Relaxed surfaces of GaSiO3 (C2/c)

Miller indices refer to the conventional cell with roughly a = 9.7 Å, b = 8.8 Å, c = 5.3 Å, beta = 107.5°. A slab's termination, or an adsorbate's site, needn't be the most stable one. Unless it was free, the lattice is the bulk crystal's, which may come from another functional.

A (100) slab (12 Ga, 36 O and 12 Si atoms), relaxed in r2SCAN+rVV10:
60
Lattice="5.3409 0 0 0 8.9432 0 0 0 29.7812" pbc="T T F"
O 4.177 0.076 7.172
O 1.507 8.867 7.172
O 0.263 2.279 7.595
O 2.934 6.665 7.595
Si 0.214 0.692 7.785
Si 2.884 8.252 7.785
Ga 0.952 3.78 8.383
Ga 3.622 5.163 8.383
O 0.169 0.358 9.405
O 2.84 8.585 9.405
Ga 3.982 0.682 10.605
Ga 1.311 8.261 10.605
O 2.219 0.717 11.491
O 4.48 2.224 11.483
O 1.809 6.719 11.483
O 4.89 8.226 11.491
O 2.977 4.404 11.556
O 0.306 4.54 11.556
Si 4.349 3.71 12.088
Si 1.678 5.233 12.088
Si 2.222 0.818 13.117
Si 4.893 8.125 13.117
O 3.631 0.129 13.578
O 2.071 2.307 13.649
O 4.742 6.636 13.649
O 0.96 8.814 13.578
O 4.34 3.886 13.767
O 1.67 5.057 13.767
Ga 0.001 2.019 14.891
Ga 2.671 3.628 14.891
Ga 0.001 5.315 14.891
Ga 2.671 6.924 14.891
O 1.002 3.886 16.014
O 3.673 5.057 16.014
O 3.271 2.307 16.132
O 0.601 6.636 16.132
O 1.712 0.129 16.204
O 4.382 8.814 16.204
Si 3.12 0.818 16.664
Si 0.45 8.125 16.664
Si 0.994 3.71 17.693
Si 3.664 5.233 17.693
O 2.366 4.404 18.225
O 5.036 4.54 18.225
O 3.124 0.717 18.29
O 0.863 2.224 18.298
O 3.534 6.719 18.298
O 0.453 8.226 18.29
Ga 1.361 0.682 19.176
Ga 4.032 8.261 19.176
O 5.173 0.358 20.376
O 2.503 8.585 20.376
Ga 4.391 3.78 21.398
Ga 1.72 5.163 21.398
Si 5.129 0.692 21.996
Si 2.458 8.252 21.996
O 5.08 2.279 22.187
O 2.409 6.665 22.187
O 1.165 0.076 22.61
O 3.836 8.867 22.61

A (110) slab (8 Ga, 24 O and 8 Si atoms), relaxed in r2SCAN+rVV10:
40
Lattice="5.3409 0 0 1.3361 6.4428 0 0 0 28.1985" pbc="T T F"
Ga 1.063 1.129 6.574
O 1.667 6.004 7.172
O 5.556 4.194 8.452
Si 1.582 5.077 8.476
O 2.872 4.09 8.593
Si 4.269 3.915 9.415
O 1.535 6.07 9.81
O 4.405 2.429 10.033
Ga 4.049 0.647 10.492
O 4.285 5.246 10.456
O 2.292 1.132 11.159
Ga 2.671 5.78 11.47
O 2.115 3.912 11.563
O 4.965 0.284 12.14
Si 2.286 2.435 12.167
Ga 5.33 4.508 12.647
O 3.682 2.334 13.029
O 1.018 2.206 13.198
O 3.21 5.869 13.332
Si 4.966 1.367 13.384
Si 3.047 5.311 14.814
O 4.803 0.809 14.866
O 1.654 4.473 15
O 4.331 4.344 15.17
Ga 2.683 2.171 15.552
Si 5.727 4.244 16.031
O 3.048 6.395 16.058
O 5.898 2.767 16.636
Ga 5.342 0.899 16.728
O 5.721 5.546 17.039
O 3.728 1.433 17.742
Ga 3.965 6.031 17.707
O 3.608 4.25 18.166
O 1.137 0.608 18.389
Si 3.744 2.763 18.783
O 5.141 2.589 19.606
Si 1.09 1.602 19.723
O 2.457 2.485 19.746
O 1.005 0.675 21.027
Ga 1.609 5.549 21.625

A (100) slab (20 Ga, 60 O and 20 Si atoms), relaxed in r2SCAN+rVV10 with the first 36 atoms held:
100
Lattice="5.3409 0 0 0 8.9432 0 0 0 39.0578" pbc="T T F"
O 0.977 3.86 15.921
O 3.647 5.083 15.921
O 3.189 2.267 16.247
O 0.519 6.676 16.247
O 1.639 0.095 16.338
O 4.309 8.848 16.338
Si 3.024 0.791 16.858
Si 0.354 8.152 16.858
Si 0.984 3.68 17.562
Si 3.655 5.263 17.562
O 2.369 4.376 18.081
O 5.04 4.567 18.081
O 0.819 2.205 18.173
O 3.49 6.738 18.173
O 3.032 0.611 18.499
O 0.361 8.332 18.499
Ga 1.337 0.912 19.529
Ga 4.007 2.617 19.529
Ga 1.337 6.326 19.529
Ga 4.007 8.031 19.529
O 4.983 0.611 20.559
O 2.313 8.332 20.559
O 1.855 2.205 20.885
O 4.525 6.738 20.885
O 0.305 4.376 20.977
O 2.975 4.567 20.977
Si 1.69 3.68 21.496
Si 4.36 5.263 21.496
Si 4.991 0.791 22.2
Si 2.32 8.152 22.2
O 1.035 0.095 22.719
O 3.705 8.848 22.719
O 4.826 2.267 22.811
O 2.155 6.676 22.811
O 1.697 3.86 23.137
O 4.368 5.083 23.137
O 4.175 0.069 7.176
O 1.505 8.874 7.176
O 0.25 2.276 7.619
O 2.92 6.667 7.619
Si 0.209 0.688 7.794
Si 2.879 8.255 7.794
Ga 0.925 3.784 8.41
Ga 3.595 5.159 8.41
O 0.161 0.342 9.412
O 2.832 8.602 9.412
Ga 3.972 0.681 10.61
Ga 1.302 8.262 10.61
O 2.212 0.708 11.513
O 4.471 2.225 11.468
O 2.956 4.393 11.548
O 0.286 4.55 11.548
O 1.801 6.718 11.468
O 4.882 8.235 11.513
Si 4.335 3.708 12.081
Si 1.664 5.235 12.081
Si 2.213 0.811 13.137
Si 4.883 8.132 13.137
O 3.622 0.131 13.607
O 0.952 8.812 13.607
O 2.042 2.291 13.68
O 4.712 6.653 13.68
O 4.328 3.866 13.753
O 1.658 5.077 13.753
Ga 5.286 1.933 14.942
Ga 2.685 3.596 14.875
Ga 0.015 5.347 14.875
Ga 2.616 7.01 14.942
Ga 2.729 1.933 24.116
Ga 0.058 7.01 24.116
Ga 5.33 3.596 24.183
Ga 2.659 5.347 24.183
O 3.687 3.866 25.305
O 1.016 5.077 25.305
O 0.632 2.291 25.378
O 3.303 6.653 25.378
O 4.392 0.131 25.451
O 1.722 8.812 25.451
Si 0.461 0.811 25.921
Si 3.132 8.132 25.921
Si 3.68 3.708 26.976
Si 1.01 5.235 26.976
O 0.462 0.708 27.545
O 5.059 4.393 27.51
O 2.388 4.55 27.51
O 3.133 8.235 27.545
O 3.544 2.225 27.589
O 0.873 6.718 27.589
Ga 4.043 0.681 28.448
Ga 1.372 8.262 28.448
O 2.513 0.342 29.646
O 5.183 8.602 29.646
Ga 1.749 3.784 30.648
Ga 4.419 5.159 30.648
Si 2.465 0.688 31.264
Si 5.136 8.255 31.264
O 2.424 2.276 31.439
O 5.095 6.667 31.439
O 3.839 0.069 31.882
O 1.169 8.874 31.882
